Relaxed crystal structures

Hf2N2Po (P63/mmc), relaxed in r2SCAN:
{"group": "P6_3/mmc", "cell": {"a": 3.681, "c": 14.485}, "sites": [["Hf", "4f", "1/3", "2/3", 0.0863], ["N", "4f", "1/3", "2/3", 0.5614], ["Po", "2b", 0, 0, 0.25]]}
